Relaxed crystal structures

HgIn2Se2 (P-6m2), relaxed in r2SCAN+rVV10:
{"group": "P-6m2", "cell": {"a": 3.983, "c": 11.214}, "sites": [["Hg", "1a", 0, 0, 0], ["In", "2g", 0, 0, 0.3757], ["Se", "2h", "1/3", "2/3", 0.26]]}

HgIn2Se2 (P-3m1), relaxed in r2SCAN+rVV10:
{"group": "P-3m1", "cell": {"a": 3.997, "c": 21.9}, "sites": [["Hg", "2d", "1/3", "2/3", 0.0508], ["Se", "2d", "2/3", "1/3", 0.1832], ["In", "2d", "1/3", "2/3", 0.2422], ["In", "2d", "1/3", "2/3", 0.3695], ["Se", "2d", "2/3", "1/3", 0.428]]}

KIn3Se3 (Pnnm), relaxed in r2SCAN+rVV10:
{"group": "Pnnm", "cell": {"a": 15.628, "b": 12.323, "c": 4.069}, "sites": [["In", "4g", 0.7138, 0.345, 0], ["In", "4g", 0.819, 0.5317, 0], ["In", "4g", 0.9702, 0.6471, 0], ["K", "4g", 0.4206, 0.4028, 0], ["Se", "4g", 0.9048, 0.8585, 0], ["Se", "4g", 0.7643, 0.1424, 0], ["Se", "4g", 0.424, 0.1478, 0]]}

HgIn2Se2 (R-3m), relaxed in r2SCAN+rVV10:
{"group": "R-3m", "cell": {"a": 3.986, "c": 33.648}, "sites": [["Hg", "3a", 0, 0, 0], ["In", "6c", 0, 0, 0.0816], ["Se", "6c", 0, 0, 0.2132]]}

Li2In4Se4S (P-3m1), relaxed in r2SCAN+rVV10:
{"group": "P-3m1", "cell": {"a": 4.014, "c": 40.784}, "sites": [["Li", "2d", "2/3", "1/3", 0.0196], ["S", "2d", "1/3", "2/3", 0.0408], ["Li", "2c", 0, 0, 0.0574], ["Se", "2c", 0, 0, 0.1254], ["In", "2d", "2/3", "1/3", 0.1563], ["In", "2d", "2/3", "1/3", 0.2247], ["Se", "2c", 0, 0, 0.2558], ["Se", "2d", "2/3", "1/3", 0.3316], ["In", "2d", "1/3", "2/3", 0.3627], ["In", "2d", "1/3", "2/3", 0.431], ["Se", "2d", "2/3", "1/3", 0.4621]]}

Li2ZnIn4Se4S2 (P-3m1), relaxed in r2SCAN+rVV10:
{"group": "P-3m1", "cell": {"a": 3.981, "c": 46.801}, "sites": [["Li", "2d", "2/3", "1/3", 0.0176], ["S", "2d", "1/3", "2/3", 0.0352], ["Li", "2c", 0, 0, 0.0519], ["Zn", "2d", "1/3", "2/3", 0.0935], ["S", "2c", 0, 0, 0.1025], ["Se", "2d", "1/3", "2/3", 0.1695], ["In", "2c", 0, 0, 0.1969], ["In", "2c", 0, 0, 0.2564], ["Se", "2d", "1/3", "2/3", 0.284], ["Se", "2d", "2/3", "1/3", 0.3514], ["In", "2d", "1/3", "2/3", 0.379], ["In", "2d", "1/3", "2/3", 0.4385], ["Se", "2d", "2/3", "1/3", 0.4661]]}

Li6Zn2In4Ga8Se12S5 (P-3m1), relaxed in r2SCAN+rVV10:
{"group": "P-3m1", "cell": {"a": 3.87, "c": 65.212}, "sites": [["S", "1a", 0, 0, 0], ["Li", "2d", "1/3", "2/3", 0.013], ["Li", "2c", 0, 0, 0.038], ["S", "2d", "1/3", "2/3", 0.051], ["Li", "2d", "2/3", "1/3", 0.0637], ["Zn", "2d", "1/3", "2/3", 0.093], ["S", "2d", "2/3", "1/3", 0.1004], ["Se", "2d", "1/3", "2/3", 0.1492], ["In", "2d", "2/3", "1/3", 0.1699], ["In", "2d", "2/3", "1/3", 0.2125], ["Se", "2d", "1/3", "2/3", 0.2332], ["Se", "2c", 0, 0, 0.2826], ["Ga", "2d", "1/3", "2/3", 0.2996], ["Ga", "2d", "1/3", "2/3", 0.337], ["Se", "2c", 0, 0, 0.354], ["Se", "2d", "1/3", "2/3", 0.4036], ["Ga", "2d", "2/3", "1/3", 0.4205], ["Ga", "2d", "2/3", "1/3", 0.4579], ["Se", "2d", "1/3", "2/3", 0.4749]]}

Li6Zn2In4Ga8Se12S5 (P3m1), relaxed in r2SCAN+rVV10:
{"group": "P3m1", "cell": {"a": 3.869, "c": 65.21}, "sites": [["S", "1a", 0, 0, 0], ["Li", "1b", "1/3", "2/3", 0.013], ["Li", "1a", 0, 0, 0.038], ["S", "1b", "1/3", "2/3", 0.051], ["Li", "1c", "2/3", "1/3", 0.0636], ["Zn", "1b", "1/3", "2/3", 0.0929], ["S", "1c", "2/3", "1/3", 0.1003], ["Se", "1b", "1/3", "2/3", 0.149], ["In", "1c", "2/3", "1/3", 0.1697], ["In", "1c", "2/3", "1/3", 0.2123], ["Se", "1b", "1/3", "2/3", 0.2331], ["Se", "1a", 0, 0, 0.2827], ["Ga", "1b", "1/3", "2/3", 0.2997], ["Ga", "1b", "1/3", "2/3", 0.3371], ["Se", "1a", 0, 0, 0.3541], ["Se", "1b", "1/3", "2/3", 0.4037], ["Ga", "1c", "2/3", "1/3", 0.4206], ["Ga", "1c", "2/3", "1/3", 0.458], ["Se", "1b", "1/3", "2/3", 0.475], ["Se", "1c", "2/3", "1/3", 0.525], ["In", "1b", "1/3", "2/3", 0.5458], ["In", "1b", "1/3", "2/3", 0.5884], ["Se", "1c", "2/3", "1/3", 0.6092], ["Se", "1a", 0, 0, 0.6586], ["Ga", "1c", "2/3", "1/3", 0.6756], ["Ga", "1c", "2/3", "1/3", 0.7129], ["Se", "1a", 0, 0, 0.7299], ["Se", "1c", "2/3", "1/3", 0.7793], ["Ga", "1b", "1/3", "2/3", 0.7963], ["Ga", "1b", "1/3", "2/3", 0.8336], ["Se", "1c", "2/3", "1/3", 0.8506], ["S", "1b", "1/3", "2/3", 0.8997], ["Zn", "1c", "2/3", "1/3", 0.9071], ["Li", "1b", "1/3", "2/3", 0.9363], ["S", "1c", "2/3", "1/3", 0.949], ["Li", "1a", 0, 0, 0.962], ["Li", "1c", "2/3", "1/3", 0.987]]}
